Relaxed structures: NbVO5

In NbVO5, every O atom was replaced by S or Se. Each began in the structure of NbVO5, and the atoms and the lattice relaxed within its symmetry.

NbVO5 (Pnma), relaxed in PBEsol:
{"group": "Pnma", "cell": {"a": 11.897, "b": 5.551, "c": 6.981}, "sites": [["Nb", "4c", 0.0591, 0.25, 0.1567], ["O", "4a", 0, 0, 0], ["O", "4c", 0.0754, 0.75, 0.6763], ["O", "4c", 0.205, 0.25, 0.03], ["O", "8d", 0.124, 0.5008, 0.3416], ["V", "4c", 0.1538, 0.75, 0.4702]]}

NbVO5 (Pnma), relaxed in HISS:
{"group": "Pnma", "cell": {"a": 11.804, "b": 5.509, "c": 6.927}, "sites": [["Nb", "4c", 0.0593, 0.25, 0.1554], ["O", "4a", 0, 0, 0], ["O", "4c", 0.0745, 0.75, 0.6741], ["O", "4c", 0.2054, 0.25, 0.0309], ["O", "8d", 0.1245, 0.5033, 0.3422], ["V", "4c", 0.1536, 0.75, 0.4702]]}

NbVS5 (Pnma), unstable to distortion according to a learned potential, relaxed in r2SCAN:
{"group": "Pnma", "cell": {"a": 14.685, "b": 6.839, "c": 8.538}, "sites": [["Nb", "4c", 0.0619, 0.25, 0.1515], ["S", "4a", 0, 0, 0], ["S", "4c", 0.0824, 0.75, 0.6955], ["S", "4c", 0.2026, 0.25, 0.0242], ["S", "8d", 0.1205, 0.0075, 0.3516], ["V", "4c", 0.1504, 0.75, 0.4759]]}

NbVS5 (Pnma), unstable to distortion according to a learned potential, relaxed in HISS:
{"group": "Pnma", "cell": {"a": 14.622, "b": 6.782, "c": 8.486}, "sites": [["Nb", "4c", 0.0661, 0.25, 0.1452], ["S", "4a", 0, 0, 0], ["S", "4c", 0.0775, 0.75, 0.6901], ["S", "4c", 0.2045, 0.25, 0.0302], ["S", "8d", 0.1218, 0.0074, 0.3532], ["V", "4c", 0.146, 0.75, 0.4754]]}

NbVS5 (Pnma), unstable to distortion according to a learned potential, relaxed in HSE06:
{"group": "Pnma", "cell": {"a": 14.652, "b": 6.811, "c": 8.527}, "sites": [["Nb", "4c", 0.0647, 0.25, 0.1471], ["S", "4a", 0, 0, 0], ["S", "4c", 0.0772, 0.75, 0.6899], ["S", "4c", 0.2043, 0.25, 0.0296], ["S", "8d", 0.1225, 0.0078, 0.352], ["V", "4c", 0.1473, 0.75, 0.4749]]}

NbVSe5 (Pnma), unstable to distortion according to a learned potential, relaxed in r2SCAN:
{"group": "Pnma", "cell": {"a": 14.86, "b": 7.181, "c": 8.616}, "sites": [["Nb", "4c", 0.0502, 0.25, 0.1781], ["Se", "4a", 0, 0, 0], ["Se", "4c", 0.1203, 0.75, 0.739], ["Se", "4c", 0.1893, 0.25, 0.9744], ["Se", "8d", 0.107, 0.0103, 0.3651], ["V", "4c", 0.1608, 0.75, 0.4866]]}

NbVSe5 (Pnma), unstable to distortion according to a learned potential, relaxed in HISS:
{"group": "Pnma", "cell": {"a": 14.726, "b": 7.098, "c": 8.556}, "sites": [["Nb", "4c", 0.0495, 0.25, 0.179], ["Se", "4a", 0, 0, 0], ["Se", "4c", 0.1219, 0.75, 0.7395], ["Se", "4c", 0.1915, 0.25, 0.9791], ["Se", "8d", 0.1056, 0.0104, 0.3664], ["V", "4c", 0.1598, 0.75, 0.4874]]}

NbVSe5 (Pnma), unstable to distortion according to a learned potential, relaxed in HSE06:
{"group": "Pnma", "cell": {"a": 14.889, "b": 7.114, "c": 8.616}, "sites": [["Nb", "4c", 0.0509, 0.25, 0.1779], ["Se", "4a", 0, 0, 0], ["Se", "4c", 0.1187, 0.75, 0.7366], ["Se", "4c", 0.1915, 0.25, 0.9798], ["Se", "8d", 0.107, 0.0093, 0.3631], ["V", "4c", 0.1602, 0.75, 0.4872]]}
